Relaxed point defects in Mg2InTaO6 (R3)

Each is one defect in a periodic cell, named by the atoms that it adds and removes. Nearby atoms may have rearranged, and its site needn't be the most stable one. Unless it was free, the lattice is the bulk crystal's, which may come from another functional.

One Ta vacancy (In8Mg16O48Ta7, net moment 1 μB), relaxed in r2SCAN:
79
Lattice="5.2715 9.1305 0 0 -18.2611 0 0 6.087 -9.3656" pbc="T T T"
Mg 0.053 -6.067 -9.239
Mg 2.714 -4.521 -9.065
Mg 5.269 -0.067 -9.065
Mg 2.559 4.64 -9.067
Mg 0.024 0.003 -9.042
O 3.599 3.239 -8.299
O 0.656 -7.62 -8.203
O 1.165 -10.604 -8.128
O 3.731 -6.033 -8.135
O 1.058 -4.78 -8.147
O 3.349 -2.819 -8.137
O 1.112 -1.435 -8.118
O 3.448 -0.209 -8.119
O 0.695 1.68 -8.093
O 0.778 4.316 -8.129
O 3.364 6.24 -8.097
O 3.511 8.862 -8.114
In 2.517 -7.63 -7.574
In 0.076 -3.193 -7.519
In 2.739 1.654 -7.464
In 0.001 -12.161 -7.386
Ta 2.615 -1.467 -6.729
Ta 2.685 7.604 -6.707
Ta 5.227 12.145 -6.724
O 4.336 4.044 -5.922
O 1.947 -9.078 -5.819
O 4.532 -4.519 -5.822
O 1.633 -2.897 -5.812
O 4.331 -1.643 -5.809
O 1.952 0.086 -5.799
O 1.617 2.873 -5.77
O 5.044 2.934 -5.755
O 1.669 6.21 -5.8
O 4.372 7.362 -5.794
O 4.149 10.811 -5.813
O 4.238 1.762 -5.716
Mg 0.05 -9.128 -4.962
Mg 0.014 0.002 -4.973
Mg 2.719 -4.36 -4.907
Mg 2.502 4.515 -4.913
Mg 0.023 -12.133 -4.357
Mg 2.718 -7.728 -4.279
Mg 0.055 -2.94 -4.301
Mg 2.566 1.53 -4.319
O 1.115 -4.483 -3.554
O 0.708 -10.463 -3.466
O 3.79 -9.13 -3.451
O 0.868 -7.816 -3.519
O 3.262 -5.91 -3.542
O 3.786 0.138 -3.475
O 0.776 1.294 -3.451
O 3.51 5.781 -3.503
O 1.098 -13.583 -3.429
O 3.507 -3.261 -3.428
O 0.752 -1.306 -3.443
O 3.294 3.192 -3.445
In 5.22 -6.055 -2.768
In 5.269 3.056 -2.775
In 2.646 -10.725 -2.745
In 2.701 -1.476 -2.733
Ta 0.041 -9.115 -2.03
Ta 2.623 -4.547 -2.023
Ta 0.012 0.003 -2.01
Ta 2.629 4.536 -2.004
O 1.969 -12.15 -1.153
O 1.76 -9.229 -1.192
O 1.642 -5.954 -1.156
O 4.293 -4.774 -1.171
O 1.85 -3.004 -1.204
O 4.583 1.574 -1.151
O 1.672 3.115 -1.164
O 4.53 -7.581 -1.147
O 4.308 -1.326 -1.144
O 1.723 -0.121 -1.128
O 4.348 4.408 -1.134
O 4.319 7.718 -1.137
Mg 2.63 -7.585 -0.271
Mg 2.683 1.528 -0.266
Mg 5.266 6.068 -0.266
